Relaxed point defects in HfTa2C2 (Immm)

Each is one defect in a periodic cell, named by the atoms that it adds and removes. Nearby atoms may have rearranged, and its site needn't be the most stable one. Unless it was free, the lattice is the bulk crystal's, which may come from another functional.

One interstitial Co atom (C30CoHf15Ta30), relaxed in PBEsol with the lattice free:
76
Lattice="0 0 9.8041 -7.9865 -6.5074 -4.9021 7.9865 -6.5074 4.9021" pbc="T T T"
C -6.393 -6.514 -3.277
Ta -7.972 -6.513 -1.796
Ta -4.791 -6.525 -1.832
C -4.779 -8.681 -1.652
C -4.784 -4.364 -1.669
Hf -3.186 -8.681 -0.004
Hf -0.009 -8.681 -0.004
Hf -3.186 -4.539 -0.004
C -4.779 -8.681 1.643
C -1.592 -8.681 1.643
C 1.595 -8.681 1.617
C 1.593 -4.341 1.625
C -4.784 -4.364 1.661
C -1.587 -4.364 1.661
Ta -1.58 -10.838 1.824
Ta 1.601 -10.849 1.787
Ta -7.972 -6.513 1.787
Ta -4.791 -6.525 1.824
Ta -1.58 -6.525 1.824
Ta 1.601 -6.513 1.787
Ta -1.597 -2.174 1.813
Ta 1.583 -2.174 1.791
Ta -3.186 -8.681 3.104
Ta 0.032 -8.681 3.103
Ta 3.212 -8.681 3.08
Ta -3.186 -4.357 3.124
Ta 0.015 -4.342 3.106
Ta 3.195 -4.33 3.07
C 3.203 -6.49 3.233
C 0.022 -10.848 3.268
C -6.393 -6.514 3.268
C -3.186 -6.522 3.274
C 0.022 -6.514 3.268
C 0.021 -2.174 3.277
Hf 1.619 -10.893 4.898
Hf -1.579 -10.848 4.898
Co 4.801 -8.681 4.898
Hf -4.792 -6.514 4.898
Hf -1.579 -6.514 4.898
Hf 1.619 -6.469 4.898
Hf 4.801 -6.316 4.898
Hf -1.581 -2.174 4.898
Hf 1.624 -2.174 4.898
C 0.022 -10.848 6.527
C -3.186 -6.522 6.522
C 0.022 -6.514 6.527
C 0.021 -2.174 6.519
C 3.203 -6.49 6.563
C 6.399 -6.49 6.563
Ta -3.186 -8.681 6.691
Ta 0.032 -8.681 6.693
Ta 3.212 -8.681 6.716
Ta -3.186 -4.357 6.671
Ta 0.015 -4.342 6.689
Ta 3.195 -4.33 6.726
Ta -1.58 -10.838 7.972
Ta 1.601 -10.849 8.008
Ta -1.58 -6.525 7.972
Ta 1.601 -6.513 8.008
Ta 4.801 -6.498 8.026
Ta -1.597 -2.174 7.982
Ta 1.583 -2.174 8.005
C -1.587 -4.364 8.135
C -1.592 -8.681 8.153
C 1.595 -8.681 8.179
C 4.801 -8.681 8.181
C 1.593 -4.341 8.17
C 4.801 -4.333 8.176
Hf -0.004 -12.976 9.8
Hf 3.196 -8.681 9.8
Hf -0.004 -4.386 9.8
Hf 3.195 -4.341 9.8
C 4.801 -8.681 11.419
C 4.801 -4.333 11.424
Ta 4.801 -6.498 11.573
C 6.399 -6.49 13.037
